Relaxed structures: Fm-3m Li2S(110) on F-43m InP(110)

1 cell of Li2S(110) on 1 of InP(110), with [1-10] along [1-10]; the film is strained by +4.0% and +4.0% in the plane and −1.6% along its normal. The learned potential PET-MAD placed the film on the substrate, for up to three pairs of terminations. DFT then relaxed up to 6 Å on each side of the interface, with the rest of the substrate held and the rest of the film rigid, and the same atoms of each slab alone.

The interface (11 In, 18 Li, 11 P and 9 S atoms), relaxed in r2SCAN+rVV10:
49
Lattice="4.162 0 0 0 5.886 0 0 0 51.84" pbc="T T F"
P 2.079 4.235 6.537
In 4.16 5.468 7.198
In 2.084 2.93 8.758
P 0.002 1.466 8.857
P 2.082 4.383 10.891
In 0.002 5.865 10.951
P 0 1.472 12.998
In 2.081 2.943 12.998
In 0 0 15.079
P 2.081 4.415 15.079
P 0 1.472 17.16
In 2.081 2.943 17.16
In 0 0 19.241
P 2.081 4.415 19.241
P 0 1.472 21.322
In 2.081 2.943 21.322
P 2.077 4.412 23.403
In 4.158 5.882 23.391
P 4.155 1.482 25.464
In 2.074 2.947 25.49
In 4.151 5.725 27.384
P 2.07 4.29 27.637
Li 2.065 2.604 29.507
S 4.148 1.084 29.698
Li 2.067 5.588 29.794
Li 4.145 2.59 31.626
S 2.064 4.014 31.641
Li 4.146 5.455 31.654
S 4.144 1.081 33.6
Li 2.063 2.536 33.601
Li 2.063 5.508 33.604
Li 4.145 2.564 35.578
S 2.063 4.023 35.578
Li 4.142 5.483 35.577
S 4.144 1.08 37.548
Li 2.061 2.54 37.547
Li 2.064 5.507 37.548
Li 4.145 2.564 39.518
S 2.063 4.023 39.518
Li 4.142 5.483 39.517
S 4.145 1.08 41.456
Li 2.064 2.536 41.478
Li 2.064 5.511 41.48
Li 4.146 2.549 43.435
Li 4.141 5.498 43.435
S 2.065 4.024 43.491
Li 2.064 2.365 45.293
Li 2.066 5.683 45.294
S 4.149 1.08 45.357

The strained slab of Fm-3m Li2S(110) alone (18 Li and 9 S atoms), relaxed in r2SCAN+rVV10:
27
Lattice="4.162 0 0 0 5.886 0 0 0 28.8" pbc="T T F"
S 4.146 1.082 6.591
Li 2.061 2.367 6.655
Li 2.063 5.685 6.653
Li 4.144 2.551 8.513
S 2.061 4.026 8.457
Li 4.141 5.501 8.513
S 4.142 1.082 10.492
Li 2.059 2.538 10.469
Li 2.061 5.512 10.467
Li 4.142 2.565 12.431
S 2.059 4.024 12.43
Li 4.139 5.484 12.429
S 4.14 1.081 14.4
Li 2.058 2.541 14.399
Li 2.061 5.508 14.4
Li 4.142 2.565 16.37
S 2.059 4.024 16.37
Li 4.139 5.484 16.369
S 4.142 1.082 18.308
Li 2.061 2.538 18.331
Li 2.06 5.513 18.332
Li 4.142 2.55 20.287
S 2.062 4.025 20.343
Li 4.138 5.499 20.288
Li 2.061 2.367 22.145
Li 2.062 5.684 22.146
S 4.145 1.081 22.209
